Relaxed point defects in IrSbS (P213)

Each is one defect in a periodic cell, named by the atoms that it adds and removes. Nearby atoms may have rearranged, and its site needn't be the most stable one. Unless it was free, the lattice is the bulk crystal's, which may come from another functional.

One interstitial S atom (Ir16S17Sb16, charge -2), loosely relaxed in r2SCAN+rVV10:
49
Lattice="6.0529 -6.0529 -6.0529 6.0529 6.0529 -6.0529 6.0529 -6.0529 6.0529" pbc="T T T"
Sb 12.814 -0.763 -9.812
Ir 12.158 -3.097 -8.954
S 11.384 0.706 -8.386
Sb 9.819 -2.239 -8.209
Sb 14.372 -5.271 -6.789
Sb 8.28 0.748 -6.793
S 12.849 -2.259 -6.749
S 7.795 -4.1 -6.284
Ir 12.047 -0.005 -6.16
Ir 8.978 3.079 -6
Ir 9.226 -2.583 -5.714
S 15.736 -6.758 -5.291
Sb 11.407 -3.757 -5.321
S 9.865 -0.483 -5.271
S 9.943 -6.824 -5.194
Sb 5.229 2.265 -5.19
Sb 6.88 -0.805 -3.892
Sb 12.82 -6.798 -3.792
S 14.407 -3.758 -3.755
Sb 12.841 -0.76 -3.818
S 8.345 2.333 -3.728
S 8.449 -3.644 -3.618
Ir 15.168 -5.976 -3.089
Ir 9.13 -5.911 -3.09
Ir 9.161 0.16 -3.069
Ir 6.155 -3.142 -2.972
Ir 12.173 -3.121 -2.941
Sb 9.799 -8.283 -2.255
S 11.355 -5.302 -2.341
Sb 3.805 -2.387 -2.346
S 5.36 0.665 -2.343
Sb 9.849 -2.203 -2.181
S 12.475 -8.116 -0.894
Sb 2.231 -0.147 -0.823
Sb 8.335 -5.248 -0.727
S 12.702 -2.483 -0.685
S 6.756 -2.292 -0.744
Ir 11.931 -6.036 -0.114
Ir 11.869 -0.28 -0.074
Ir 5.995 -0.05 -0.098
Ir 9.005 -8.999 0.097
Ir 8.988 -2.915 0.165
Sb 11.395 -9.886 0.701
S 9.759 -6.755 0.678
Sb 5.312 -3.739 0.699
S 8.363 -3.748 2.45
Ir 9.182 -6.066 2.915
Ir 6.031 -3.097 3.039
S 5.337 -5.334 3.727

One interstitial S atom (Ir16S17Sb16, charge +3, atomic moments summing to 0.8 μB), loosely relaxed in r2SCAN+rVV10:
49
Lattice="6.0529 -6.0529 -6.0529 6.0529 6.0529 -6.0529 6.0529 -6.0529 6.0529" pbc="T T T"
Sb 12.794 -0.876 -9.836
Sb 9.798 -2.3 -8.364
S 11.382 0.683 -8.382
Sb 14.372 -5.306 -6.767
S 12.805 -2.337 -6.75
Sb 8.329 0.749 -6.81
S 6.796 3.696 -6.74
Ir 12.058 -0.088 -6.172
Ir 15.039 -2.963 -5.957
Ir 8.993 -2.916 -5.976
S 9.857 -0.646 -5.408
S 15.825 -6.762 -5.316
Sb 11.365 -3.784 -5.29
Sb 5.315 2.243 -5.297
S 8.005 -4.498 -4.063
Sb 12.844 -6.825 -3.773
Sb 12.867 -0.771 -3.81
Sb 6.704 -0.562 -3.753
S 14.438 -3.769 -3.731
S 8.395 -2.54 -3.727
S 8.364 2.314 -3.745
Ir 9.187 -6.082 -3.091
Ir 15.205 -5.979 -3.103
Ir 9.174 0.152 -3.074
Ir 6.165 -3.13 -2.971
Ir 12.22 -3.13 -2.941
Ir 6.097 2.886 -2.919
Sb 9.831 -8.422 -2.254
S 11.405 -5.374 -2.322
Sb 3.762 -2.297 -2.287
S 5.28 0.736 -2.245
Sb 10.09 -2.075 -2.017
Sb 2.267 0.702 -0.799
S 12.793 -8.386 -0.735
Sb 8.374 -5.314 -0.745
S 6.777 -2.321 -0.696
Ir 12.024 -6.152 -0.096
Ir 5.963 -0.098 -0.074
Ir 12.012 -0.131 -0.108
Ir 2.971 -2.961 0.08
Ir 9.022 -2.957 0.119
Sb 11.327 -9.854 0.702
S 9.781 -6.784 0.698
Sb 5.333 -3.791 0.725
S 3.746 -0.761 0.693
S 8.363 -3.774 2.312
Ir 9.16 -5.988 2.929
Ir 6.139 -3.143 3.095
S 5.383 -5.34 3.711

One interstitial S atom (Ir16S17Sb16, charge +1, atomic moments summing to 0.8 μB), loosely relaxed in r2SCAN+rVV10:
49
Lattice="6.0529 -6.0529 -6.0529 6.0529 6.0529 -6.0529 6.0529 -6.0529 6.0529" pbc="T T T"
Sb 12.811 -0.877 -9.853
Sb 9.835 -2.294 -8.466
S 11.343 0.642 -8.365
Sb 8.344 -5.271 -6.796
Sb 14.371 -5.303 -6.775
S 12.829 -2.333 -6.767
Sb 8.327 0.755 -6.815
S 6.78 3.714 -6.748
Ir 12.056 -0.082 -6.159
Ir 9.088 -2.84 -6.123
Ir 15.062 -2.97 -5.955
Ir 9 3.101 -5.96
S 9.858 -0.616 -5.425
Sb 11.375 -3.774 -5.33
Sb 5.325 2.227 -5.321
S 8.56 -2.655 -3.958
Sb 12.83 -6.815 -3.775
S 7.835 -4.469 -3.69
S 14.418 -3.755 -3.734
Sb 6.757 -0.701 -3.724
S 8.372 2.304 -3.732
Ir 15.192 -5.979 -3.126
Ir 9.177 0.168 -3.066
Ir 9.189 -6.114 -3.032
Ir 12.207 -3.121 -2.957
Ir 6.12 2.889 -2.964
Ir 6.009 -3.127 -2.878
Sb 9.854 -8.427 -2.25
S 11.4 -5.365 -2.313
Sb 3.699 -2.266 -2.259
S 5.3 0.719 -2.283
Sb 10.032 -2.099 -2.097
S 12.817 -8.378 -0.737
Sb 8.377 -5.348 -0.713
S 6.756 -2.32 -0.699
Ir 12.046 -6.17 -0.08
Ir 5.964 -0.095 -0.077
Ir 12.029 -0.109 -0.101
Ir 9.024 -2.976 0.075
Sb 11.343 -9.854 0.749
S 9.801 -6.799 0.731
Sb 5.324 -3.779 0.73
S 3.725 -0.727 0.712
S 9.774 -0.717 0.706
Sb 6.815 -6.808 2.263
S 8.362 -3.771 2.283
Ir 9.149 -5.972 2.954
Ir 6.141 -3.138 3.097
S 5.391 -5.331 3.719

One interstitial S atom (Ir16S17Sb16, charge -1, atomic moments summing to 0.8 μB), loosely relaxed in r2SCAN+rVV10:
49
Lattice="6.0529 -6.0529 -6.0529 6.0529 6.0529 -6.0529 6.0529 -6.0529 6.0529" pbc="T T T"
Sb 12.819 -0.761 -9.813
Ir 12.156 -3.099 -8.96
Sb 9.817 -2.234 -8.265
Sb 14.368 -5.266 -6.792
Sb 8.289 0.753 -6.798
S 12.836 -2.266 -6.745
S 7.809 -4.184 -6.312
Ir 12.049 -0.003 -6.148
Ir 8.987 3.073 -5.985
Ir 9.184 -2.585 -5.811
S 15.735 -6.755 -5.302
Sb 5.346 -3.832 -5.346
Sb 11.377 -3.734 -5.313
S 9.863 -0.493 -5.283
S 9.943 -6.823 -5.196
Sb 5.22 2.26 -5.201
Sb 12.824 -6.785 -3.776
S 14.397 -3.751 -3.764
Sb 12.829 -0.751 -3.811
Sb 6.814 -0.739 -3.809
S 8.356 2.341 -3.722
S 8.439 -3.637 -3.638
Ir 15.177 -5.959 -3.101
Ir 9.134 -5.914 -3.099
Ir 9.156 0.15 -3.082
Ir 12.118 -9.129 -2.966
Ir 6.158 -3.119 -2.973
Ir 12.162 -3.11 -2.943
Sb 3.804 -2.404 -2.351
Sb 9.798 -8.283 -2.267
S 5.346 -5.337 -2.329
S 11.361 -5.305 -2.326
S 5.333 0.686 -2.318
Sb 9.836 -2.205 -2.194
S 12.599 -8.13 -0.806
Sb 2.237 -0.224 -0.846
Sb 8.334 -5.248 -0.74
S 12.696 -2.495 -0.686
S 6.755 -2.279 -0.722
Ir 11.948 -6.058 -0.088
Ir 11.872 -0.288 -0.072
Ir 5.982 -0.042 -0.087
Ir 9.011 -8.986 0.084
Ir 8.978 -2.913 0.155
S 9.763 -6.75 0.659
Sb 5.323 -3.731 0.731
S 8.362 -3.757 2.428
Ir 9.183 -6.083 2.895
S 5.334 -5.334 3.742

Ir in place of one Sb atom (Ir17S16Sb15, charge +2), relaxed in r2SCAN+rVV10:
48
Lattice="6.0529 -6.0529 -6.0529 6.0529 6.0529 -6.0529 6.0529 -6.0529 6.0529" pbc="T T T"
Ir 9.159 0.094 -9.15
Ir 12.191 -3.105 -8.984
Sb 9.83 -2.263 -8.343
Sb 8.354 -5.279 -6.771
Sb 14.409 -5.294 -6.777
S 6.764 -2.3 -6.758
S 12.827 -2.296 -6.752
Sb 8.347 0.764 -6.788
S 6.76 3.772 -6.722
Ir 12.045 -0.068 -6.119
Ir 9.011 -2.901 -5.929
S 9.809 -0.688 -5.36
S 9.797 -6.752 -5.327
S 15.871 -6.74 -5.344
Sb 5.337 -3.758 -5.286
Sb 11.396 -3.75 -5.318
Sb 5.34 2.293 -5.308
Sb 12.849 -6.782 -3.758
Sb 6.79 -0.747 -3.767
Sb 6.808 -6.776 -3.746
S 8.584 -3.665 -3.666
S 14.407 -3.71 -3.734
S 8.381 2.28 -3.702
Ir 9.178 -5.934 -3.08
Ir 9.173 -0.013 -3.086
Ir 3.122 0.096 -3.094
Ir 12.186 -9.145 -2.938
Ir 6.124 -3.077 -2.905
Ir 12.114 -3.063 -2.926
Sb 9.83 -8.333 -2.275
S 5.354 -5.33 -2.303
S 11.409 -5.34 -2.287
Ir 9.785 -2.377 -2.328
Sb 3.745 -2.266 -2.267
S 5.362 0.721 -2.314
Sb 8.345 -5.306 -0.713
S 6.749 -2.288 -0.7
Ir 12.049 -6.121 -0.072
Ir 5.99 -0.064 -0.071
Ir 12.055 -0.065 -0.058
Ir 9.033 -2.909 0.022
Ir 9.016 -8.984 0.088
Ir 2.968 -2.938 0.1
S 9.803 -6.751 0.718
Sb 5.328 -3.762 0.759
Sb 6.796 -6.761 2.299
S 8.387 -3.712 2.305
S 5.359 -5.354 3.767

Ir in place of one Sb atom (Ir17S16Sb15, charge -2, atomic moments summing to 1.7 μB), loosely relaxed in r2SCAN+rVV10:
48
Lattice="6.0529 -6.0529 -6.0529 6.0529 6.0529 -6.0529 6.0529 -6.0529 6.0529" pbc="T T T"
Ir 9.171 0.084 -9.149
Ir 12.191 -3.086 -8.993
Sb 9.828 -2.276 -8.333
Sb 8.346 -5.276 -6.777
Sb 8.357 0.76 -6.783
S 6.771 -2.306 -6.738
S 12.824 -2.309 -6.732
S 6.766 3.752 -6.745
Ir 12.057 -0.068 -6.111
Ir 9.031 -2.929 -5.967
S 9.79 -6.743 -5.339
Sb 5.34 -3.768 -5.289
Sb 11.372 -3.768 -5.271
S 9.791 -0.704 -5.319
Sb 5.328 2.301 -5.316
Sb 6.814 -6.771 -3.758
Sb 12.854 -6.79 -3.751
Sb 6.812 -0.748 -3.758
S 14.45 -3.737 -3.727
Sb 12.829 -0.763 -3.735
S 8.376 2.343 -3.734
S 8.488 -3.612 -3.621
Ir 9.164 -5.956 -3.09
Ir 3.091 0.085 -3.091
Ir 9.133 0.111 -3.112
Ir 12.184 -9.154 -2.928
Ir 6.132 -3.095 -2.936
Ir 12.18 -3.133 -2.91
Sb 9.827 -8.321 -2.279
S 5.365 -5.332 -2.305
S 11.397 -5.328 -2.3
Sb 3.776 -2.275 -2.282
Ir 9.805 -2.271 -2.328
S 5.356 0.722 -2.319
S 11.387 0.701 -2.305
Sb 8.354 -5.271 -0.743
S 6.776 -2.298 -0.69
Sb 8.357 0.74 -0.746
Ir 12.048 -6.12 -0.064
Ir 5.992 -0.064 -0.062
Ir 12.051 -0.067 -0.063
Ir 9.035 -8.998 0.08
Ir 2.97 -2.926 0.083
Ir 9.039 -2.933 0.08
S 9.788 -6.752 0.709
S 9.805 -0.704 0.699
Sb 5.33 -3.759 0.761
S 8.392 -3.726 2.319

Ir in place of one Sb atom (Ir17S16Sb15, charge -4), loosely relaxed in r2SCAN+rVV10:
48
Lattice="6.0529 -6.0529 -6.0529 6.0529 6.0529 -6.0529 6.0529 -6.0529 6.0529" pbc="T T T"
Ir 9.171 0.083 -9.161
Ir 12.194 -3.079 -9.004
Sb 9.838 -2.27 -8.32
Sb 8.338 -5.278 -6.785
S 6.775 -2.304 -6.762
Sb 8.366 0.756 -6.785
S 12.819 -2.313 -6.732
S 6.769 3.74 -6.747
Ir 12.068 -0.071 -6.127
Ir 9.028 -2.948 -5.964
S 9.783 -6.748 -5.338
Sb 5.328 -3.765 -5.303
Sb 11.365 -3.785 -5.258
S 9.788 -0.726 -5.289
Sb 5.342 2.285 -5.309
Sb 6.82 -6.761 -3.77
Sb 12.854 -6.801 -3.755
Sb 6.811 -0.753 -3.775
Sb 12.838 -0.785 -3.751
S 14.451 -3.733 -3.721
S 8.39 2.367 -3.716
S 8.51 -3.561 -3.597
Ir 9.162 -5.924 -3.104
Ir 9.103 0.138 -3.111
Ir 6.112 -3.098 -2.954
Ir 12.176 -3.15 -2.889
S 5.367 -5.329 -2.312
S 11.391 -5.328 -2.291
Sb 3.78 -2.267 -2.271
Ir 9.813 -2.232 -2.323
S 5.351 0.726 -2.32
S 11.369 0.687 -2.32
Sb 9.851 -8.284 -2.246
Sb 8.362 -5.258 -0.742
S 6.778 -2.315 -0.691
Sb 8.343 0.732 -0.744
Ir 12.059 -6.119 -0.077
Ir 5.983 -0.077 -0.061
Ir 12.039 -0.059 -0.072
Ir 9.013 -9.013 0.082
Ir 2.973 -2.932 0.089
Ir 9.078 -2.933 0.104
S 9.789 -6.765 0.715
S 9.809 -0.712 0.696
Sb 5.329 -3.776 0.756
S 8.396 -3.72 2.322
Ir 9.127 -5.962 2.962
Ir 6.125 -3.117 3.112

Ir in place of one Sb atom (Ir17S16Sb15, charge +3, atomic moments summing to 0.9 μB), relaxed in r2SCAN+rVV10:
48
Lattice="6.0529 -6.0529 -6.0529 6.0529 6.0529 -6.0529 6.0529 -6.0529 6.0529" pbc="T T T"
Ir 9.163 0.1 -9.154
Ir 12.202 -3.107 -8.979
Sb 9.836 -2.26 -8.35
Sb 8.359 -5.28 -6.774
Sb 14.407 -5.292 -6.765
S 6.773 -2.3 -6.753
Sb 8.35 0.766 -6.79
S 12.828 -2.3 -6.745
S 6.763 3.784 -6.721
Ir 12.042 -0.07 -6.116
Ir 9.015 -2.901 -5.93
S 9.816 -0.694 -5.371
S 9.8 -6.752 -5.325
S 15.886 -6.738 -5.347
Sb 5.333 -3.752 -5.285
Sb 11.392 -3.756 -5.317
Sb 5.352 2.297 -5.302
Sb 12.855 -6.78 -3.763
Sb 6.785 -0.732 -3.769
Sb 6.817 -6.778 -3.739
S 8.489 -3.679 -3.691
S 14.398 -3.702 -3.727
S 8.384 2.277 -3.701
Ir 9.187 -5.93 -3.074
Ir 9.201 -0.05 -3.063
Ir 3.126 0.101 -3.095
Ir 12.196 -9.144 -2.94
Ir 6.147 -3.079 -2.909
Ir 12.074 -3.055 -2.905
Ir 9.732 -2.401 -2.367
Sb 9.838 -8.331 -2.268
S 5.357 -5.327 -2.303
S 11.409 -5.347 -2.285
Sb 3.749 -2.263 -2.265
S 5.36 0.723 -2.312
Sb 8.344 -5.311 -0.71
S 6.745 -2.287 -0.7
Ir 12.046 -6.12 -0.076
Ir 5.99 -0.072 -0.074
Ir 12.052 -0.061 -0.054
Ir 9.055 -2.898 -0.008
Ir 9.015 -8.98 0.088
Ir 2.969 -2.939 0.104
S 9.803 -6.75 0.721
Sb 5.329 -3.763 0.76
Sb 6.799 -6.76 2.303
S 8.393 -3.709 2.298
S 5.36 -5.346 3.781

Ir in place of one Sb atom (Ir17S16Sb15, charge +1, atomic moments summing to 0.9 μB), relaxed in r2SCAN+rVV10:
48
Lattice="6.0529 -6.0529 -6.0529 6.0529 6.0529 -6.0529 6.0529 -6.0529 6.0529" pbc="T T T"
Ir 9.159 0.095 -9.147
Ir 12.195 -3.103 -8.984
Sb 9.833 -2.266 -8.336
Sb 8.359 -5.279 -6.775
Sb 14.41 -5.304 -6.78
Sb 8.352 0.758 -6.781
S 6.767 -2.299 -6.743
S 12.828 -2.3 -6.745
S 6.761 3.77 -6.728
Ir 12.048 -0.067 -6.118
Ir 9.026 -2.91 -5.943
S 9.795 -6.749 -5.328
S 15.867 -6.739 -5.346
Sb 5.336 -3.757 -5.289
Sb 11.382 -3.76 -5.315
S 9.809 -0.695 -5.348
Sb 5.337 2.296 -5.31
Sb 12.851 -6.782 -3.754
Sb 6.794 -0.739 -3.766
Sb 6.812 -6.778 -3.747
S 14.406 -3.712 -3.725
S 8.386 2.29 -3.709
S 8.501 -3.646 -3.643
Ir 9.176 -5.944 -3.078
Ir 9.166 0.019 -3.089
Ir 3.118 0.096 -3.097
Ir 12.187 -9.147 -2.939
Ir 6.14 -3.08 -2.917
Ir 12.126 -3.075 -2.935
Sb 9.832 -8.329 -2.275
S 5.36 -5.327 -2.306
S 11.405 -5.336 -2.295
Ir 9.771 -2.372 -2.332
Sb 3.758 -2.267 -2.272
S 5.363 0.722 -2.312
Sb 8.348 -5.302 -0.723
S 6.76 -2.286 -0.697
Ir 12.047 -6.119 -0.069
Ir 5.993 -0.068 -0.066
Ir 12.057 -0.063 -0.058
Ir 9.031 -2.919 0.034
Ir 9.021 -8.989 0.086
Ir 2.972 -2.942 0.096
S 9.799 -6.752 0.715
Sb 5.332 -3.761 0.756
Sb 6.795 -6.77 2.301
S 8.395 -3.713 2.305
S 5.357 -5.351 3.762

Ir in place of one Sb atom (Ir17S16Sb15, charge -1, atomic moments summing to 0.8 μB), loosely relaxed in r2SCAN+rVV10:
48
Lattice="6.0529 -6.0529 -6.0529 6.0529 6.0529 -6.0529 6.0529 -6.0529 6.0529" pbc="T T T"
Ir 9.167 0.09 -9.147
Ir 12.192 -3.09 -8.998
Sb 9.83 -2.272 -8.331
Sb 8.351 -5.28 -6.778
Sb 14.416 -5.313 -6.791
Sb 8.358 0.76 -6.781
S 6.77 -2.309 -6.74
S 12.823 -2.31 -6.744
S 6.771 3.756 -6.737
Ir 12.055 -0.068 -6.119
Ir 9.028 -2.926 -5.962
S 15.863 -6.752 -5.351
S 9.796 -6.741 -5.332
Sb 5.332 -3.767 -5.298
Sb 11.376 -3.763 -5.28
S 9.802 -0.704 -5.336
Sb 5.332 2.297 -5.318
Sb 6.818 -6.771 -3.756
Sb 12.853 -6.781 -3.751
Sb 6.798 -0.745 -3.763
S 14.435 -3.727 -3.72
Sb 12.837 -0.743 -3.744
S 8.385 2.304 -3.712
S 8.448 -3.605 -3.637
Ir 9.17 -5.941 -3.082
Ir 9.151 0.048 -3.105
Ir 3.099 0.092 -3.093
Ir 12.182 -9.144 -2.934
Ir 6.113 -3.089 -2.942
Ir 12.182 -3.103 -2.919
Sb 9.826 -8.319 -2.276
S 5.363 -5.328 -2.312
S 11.402 -5.317 -2.299
Sb 3.766 -2.266 -2.269
Ir 9.791 -2.33 -2.319
S 5.36 0.726 -2.315
Sb 8.355 -5.275 -0.731
S 6.777 -2.297 -0.699
Ir 12.05 -6.122 -0.067
Ir 5.998 -0.067 -0.066
Ir 12.054 -0.066 -0.063
Ir 9.026 -8.992 0.084
Ir 2.971 -2.934 0.098
Ir 9.038 -2.932 0.08
S 9.791 -6.753 0.712
Sb 5.336 -3.758 0.753
S 8.393 -3.718 2.32
S 5.349 -5.349 3.749

Ir in place of one Sb atom (Ir17S16Sb15, charge -3, atomic moments summing to 0.8 μB), loosely relaxed in r2SCAN+rVV10:
48
Lattice="6.0529 -6.0529 -6.0529 6.0529 6.0529 -6.0529 6.0529 -6.0529 6.0529" pbc="T T T"
Ir 9.166 0.086 -9.15
Ir 12.188 -3.084 -9.005
Sb 9.834 -2.27 -8.322
Sb 8.343 -5.277 -6.78
S 6.771 -2.309 -6.751
Sb 8.364 0.754 -6.778
S 12.817 -2.316 -6.737
S 6.766 3.744 -6.749
Ir 12.069 -0.075 -6.125
Ir 9.025 -2.934 -5.962
S 9.787 -6.748 -5.337
Sb 5.331 -3.773 -5.297
Sb 11.365 -3.776 -5.264
S 9.793 -0.713 -5.297
Sb 5.333 2.29 -5.318
Sb 6.816 -6.765 -3.762
Sb 12.856 -6.797 -3.759
Sb 6.817 -0.747 -3.766
S 14.449 -3.734 -3.717
Sb 12.835 -0.764 -3.743
S 8.385 2.362 -3.721
S 8.495 -3.599 -3.61
Ir 9.162 -5.949 -3.092
Ir 3.091 0.088 -3.091
Ir 9.119 0.138 -3.113
Ir 12.18 -9.162 -2.939
Ir 6.125 -3.093 -2.949
Ir 12.172 -3.13 -2.901
Sb 9.843 -8.305 -2.254
S 5.366 -5.33 -2.305
S 11.403 -5.324 -2.299
Sb 3.778 -2.271 -2.274
Ir 9.797 -2.243 -2.332
S 5.354 0.727 -2.32
S 11.378 0.699 -2.311
Sb 8.364 -5.267 -0.741
S 6.77 -2.305 -0.693
Sb 8.351 0.734 -0.742
Ir 12.053 -6.124 -0.073
Ir 5.984 -0.067 -0.064
Ir 12.05 -0.07 -0.066
Ir 9.02 -9.01 0.086
Ir 2.966 -2.93 0.086
Ir 9.062 -2.931 0.083
S 9.797 -6.764 0.709
S 9.805 -0.711 0.704
Sb 5.328 -3.774 0.757
S 8.399 -3.72 2.317

Ir in place of one S atom (Ir17S15Sb16, charge +1, atomic moments summing to 1.9 μB), loosely relaxed in r2SCAN+rVV10:
48
Lattice="6.0529 -6.0529 -6.0529 6.0529 6.0529 -6.0529 6.0529 -6.0529 6.0529" pbc="T T T"
Sb 12.845 -0.744 -9.835
Sb 9.839 -2.266 -8.376
S 11.375 0.702 -8.373
Sb 14.384 -5.303 -6.798
S 12.808 -2.321 -6.764
Sb 8.339 0.749 -6.805
S 6.766 3.732 -6.754
Ir 12.031 -0.089 -6.149
Ir 8.989 -2.93 -5.997
Ir 15.054 -2.95 -5.97
Ir 9 3.104 -5.961
S 9.795 -0.701 -5.376
Sb 11.362 -3.785 -5.308
Sb 5.325 2.264 -5.316
Sb 12.853 -6.807 -3.788
Sb 6.801 -0.752 -3.781
Sb 12.851 -0.749 -3.784
Ir 8.412 -3.682 -3.702
S 14.435 -3.728 -3.737
S 8.362 2.312 -3.742
Ir 9.173 -5.974 -3.121
Ir 15.207 -5.962 -3.118
Ir 9.152 0.101 -3.108
Ir 12.205 -3.118 -2.954
Ir 6.135 2.941 -2.959
Ir 6.115 -3.13 -2.937
Sb 9.823 -8.367 -2.278
S 11.417 -5.372 -2.319
Sb 3.738 -2.26 -2.271
S 5.35 0.712 -2.335
Sb 9.875 -2.237 -2.239
Sb 2.281 0.737 -0.757
S 12.805 -8.366 -0.735
Sb 8.336 -5.301 -0.746
S 6.737 -2.316 -0.7
Ir 12.039 -6.153 -0.095
Ir 5.972 -0.09 -0.092
Ir 12.036 -0.086 -0.091
Ir 9.019 -2.953 0.103
Sb 11.361 -9.836 0.72
S 9.788 -6.767 0.693
Sb 5.308 -3.785 0.739
S 3.735 -0.722 0.694
S 9.789 -0.707 0.7
S 8.382 -3.734 2.319
Ir 9.148 -5.962 2.935
Ir 6.129 -3.11 3.096
S 5.351 -5.342 3.721

Ir in place of one S atom (Ir17S15Sb16, charge +3), relaxed in r2SCAN+rVV10:
48
Lattice="6.0529 -6.0529 -6.0529 6.0529 6.0529 -6.0529 6.0529 -6.0529 6.0529" pbc="T T T"
Sb 12.821 -0.76 -9.813
Sb 9.803 -2.268 -8.385
S 11.377 0.706 -8.354
S 12.809 -2.325 -6.773
Sb 8.318 0.757 -6.83
Ir 12.031 -0.102 -6.152
Ir 15.043 -2.948 -5.967
Ir 8.974 3.096 -5.953
Ir 9.04 -2.847 -5.909
S 9.825 -0.682 -5.422
Sb 11.401 -3.787 -5.325
Ir 8.058 -4.061 -4.055
Sb 12.855 -6.83 -3.795
Sb 12.835 -0.767 -3.772
Sb 6.771 -0.733 -3.785
S 14.412 -3.735 -3.734
S 8.348 2.29 -3.749
Ir 9.221 -5.964 -3.112
Ir 15.205 -5.967 -3.139
Ir 9.138 0.042 -3.145
Ir 12.145 -3.143 -2.964
Ir 6.122 -3.08 -2.887
Ir 6.127 2.922 -2.939
Sb 9.678 -2.429 -2.431
Sb 9.816 -8.39 -2.289
S 11.419 -5.41 -2.303
Sb 3.707 -2.278 -2.263
S 5.342 0.722 -2.327
S 11.381 0.67 -2.33
Sb 8.338 0.728 -0.767
S 12.792 -8.337 -0.728
Sb 8.336 -5.316 -0.727
S 6.691 -2.3 -0.698
S 12.782 -2.319 -0.71
Sb 2.295 0.728 -0.74
Ir 12.019 -6.144 -0.097
Ir 5.967 -0.096 -0.097
Ir 12.037 -0.075 -0.085
Ir 8.979 -2.96 0.045
Sb 11.357 -9.815 0.718
S 9.768 -6.785 0.703
Sb 5.292 -3.793 0.749
Sb 11.344 -3.775 0.728
S 3.757 -0.742 0.686
S 9.78 -0.728 0.665
S 8.369 -3.737 2.309
Ir 9.156 -5.958 2.938
Ir 6.134 -3.135 3.107

Ir in place of one S atom (Ir17S15Sb16, charge +5), relaxed in r2SCAN+rVV10:
48
Lattice="6.0529 -6.0529 -6.0529 6.0529 6.0529 -6.0529 6.0529 -6.0529 6.0529" pbc="T T T"
Sb 12.789 -0.81 -9.753
Sb 9.795 -2.274 -8.359
S 11.373 0.698 -8.325
S 12.809 -2.329 -6.755
Sb 8.318 0.758 -6.817
Ir 12.034 -0.105 -6.146
Ir 15.023 -2.924 -5.977
Ir 8.982 3.107 -5.951
Ir 9.02 -2.866 -5.872
S 9.834 -0.69 -5.418
Sb 11.401 -3.776 -5.307
Ir 7.802 -4.322 -4.314
Sb 12.864 -6.821 -3.794
Sb 12.843 -0.775 -3.767
Sb 6.797 -0.729 -3.781
S 8.351 2.297 -3.758
S 14.406 -3.731 -3.728
Ir 9.158 0.042 -3.152
Ir 15.213 -5.963 -3.122
Ir 9.217 -5.895 -3.109
Ir 12.143 -3.15 -2.944
Ir 6.209 -3.105 -2.877
Ir 6.12 2.9 -2.921
Sb 9.674 -2.422 -2.433
Sb 9.816 -8.368 -2.306
S 11.417 -5.409 -2.285
Sb 3.735 -2.295 -2.278
S 5.352 0.714 -2.331
S 11.409 0.683 -2.31
Sb 2.356 0.7 -0.802
Sb 8.34 0.735 -0.777
S 12.785 -8.322 -0.74
Sb 8.335 -5.304 -0.717
S 6.674 -2.273 -0.688
S 12.793 -2.302 -0.694
Ir 12.015 -6.141 -0.084
Ir 5.968 -0.083 -0.099
Ir 8.967 -2.944 0.044
Ir 12.106 -0.007 -0.013
Sb 11.302 -9.758 0.69
S 9.776 -6.763 0.695
Sb 11.332 -3.765 0.731
S 3.778 -0.747 0.674
S 9.794 -0.7 0.684
Sb 5.292 -3.797 0.757
S 8.375 -3.727 2.298
Ir 9.185 -5.972 2.915
Ir 6.14 -3.124 3.11

Ir in place of one S atom (Ir17S15Sb16, charge -1), loosely relaxed in r2SCAN+rVV10:
48
Lattice="6.0529 -6.0529 -6.0529 6.0529 6.0529 -6.0529 6.0529 -6.0529 6.0529" pbc="T T T"
Sb 9.828 -2.278 -8.399
S 11.365 0.696 -8.384
Sb 8.33 -5.293 -6.807
S 12.799 -2.336 -6.774
Sb 8.33 0.738 -6.812
Ir 12.021 -0.095 -6.157
Ir 9.009 -2.906 -6.052
Ir 15.051 -2.978 -5.976
Ir 8.979 3.095 -5.972
S 9.782 -0.713 -5.376
Sb 5.305 -3.782 -5.301
Sb 11.327 -3.789 -5.318
Sb 6.808 -6.798 -3.778
Sb 12.834 -6.822 -3.79
Ir 8.297 -3.804 -3.806
Sb 6.793 -0.786 -3.782
Sb 12.819 -0.763 -3.785
S 14.4 -3.745 -3.743
S 8.36 2.295 -3.74
Ir 9.195 -6.048 -3.1
Ir 15.192 -5.98 -3.132
Ir 9.138 0.067 -3.113
Ir 12.163 -3.128 -2.969
Ir 6.125 2.936 -2.983
Ir 6.045 -3.105 -2.907
Sb 9.742 -2.356 -2.361
S 5.332 0.705 -2.351
Sb 9.814 -8.394 -2.277
S 11.402 -5.374 -2.328
Sb 3.703 -2.269 -2.28
S 11.38 0.687 -2.329
Sb 8.332 -5.312 -0.777
Sb 8.325 0.724 -0.755
S 12.793 -8.379 -0.737
S 6.727 -2.322 -0.709
S 12.791 -2.32 -0.719
Ir 12.028 -6.159 -0.1
Ir 5.959 -0.097 -0.096
Ir 12.034 -0.08 -0.084
Ir 8.998 -2.967 0.068
S 9.77 -6.782 0.689
Sb 5.293 -3.792 0.731
Sb 11.358 -3.791 0.713
S 3.718 -0.733 0.689
S 9.782 -0.728 0.684
S 8.361 -3.743 2.297
Ir 9.117 -5.973 2.938
Ir 6.112 -3.133 3.093
